Crystal record: Mn2CrS6 (C2/m)

This crystal was derived from V2CrTe6 (C2/m; itself a constructed crystal) by replacing V by Mn, then replacing Te by S.

How was it computed?
We optimised the atoms and lattice with plane-wave rev-vdW-DF2 in VASP, keeping the symmetry. We then ran r2SCAN+rVV10 (VASP) and mBEEF (VASP) on the result.

Computing times, on virtual CPUs of a shared Intel Xeon server
Method | k-points | One run
rev-vdW-DF2 (VASP) | 10×10×5 | not given
r2SCAN+rVV10 (VASP) | 10×10×5 | not given
mBEEF (VASP) | 10×10×5 | not given
HSE06 (VASP) | 6×6×3 | not given
PBEsol+DMFT (w2dynamics) | 10×10×4 | 18 min on 8 CPUs
One run is the wall time to compute the 9-atom cell from scratch, at fixed geometry with those k-points, plus any analysis of its bands, orbitals and charges, which differs between methods. DMFT's k-points and times are for primitive cells, which can have fewer atoms, and one run covers its bands and all the iterations of its loop.

The formation energy's elemental references include antiferromagnetic fcc Mn and the S8 molecule. mBEEF is a meta-GGA that was fitted to molecules, solids and adsorption together. The density of states is a broadened average over interpolated bands, and can be 20% or more from the value at the Fermi level itself. The spins were started parallel, and another order may lie lower.

Where are the atoms?
data_Mn2CrS6
_symmetry_space_group_name_H-M 'C2/m'
_symmetry_Int_Tables_number 12
_cell_length_a 11.989
_cell_length_b 3.332
_cell_length_c 7.815
_cell_angle_alpha 90
_cell_angle_beta 103.37
_cell_angle_gamma 90
loop_
_atom_site_label
_atom_site_fract_x
_atom_site_fract_y
_atom_site_fract_z
Mn1 0.3325 0 0.6672
Cr1 0 0 0
S1 0.0294 0 0.3073
S2 0.3057 0 0.361
S3 0.6409 0 0.0297

What does the calculation predict?
Property | Method and value
Formation energy (eV/atom) | rev-vdW-DF2 gives −0.690
Spin moment per atom (μB) | rev-vdW-DF2 gives 0.89, r2SCAN+rVV10 gives 0.91, mBEEF gives 0.91
Volume per atom (Å³) | rev-vdW-DF2 gives 16.88
Density of states at E_F (states/eV per atom) | rev-vdW-DF2 gives 0.49, r2SCAN+rVV10 gives 0.28, mBEEF gives 0.27

It has no band gap in rev-vdW-DF2, and the states at the Fermi level are mainly S p, Mn d and Cr d. Dynamical mean-field theory (PBEsol+DMFT in w2dynamics; U = 4.5 eV and J = 0.7 eV on Cr d; U = 6 eV and J = 0.76 eV on Mn d; a static U of 3 eV on S p) describes the paramagnet at 600 K. Such results depend on U and J, and some true Mott insulators stay metals. The paramagnet is a bad metal, in which d electrons of Mn and Cr scatter too strongly to form quasiparticles, so it has no mass enhancement. It has unscreened d moments of up to 2.8 μB.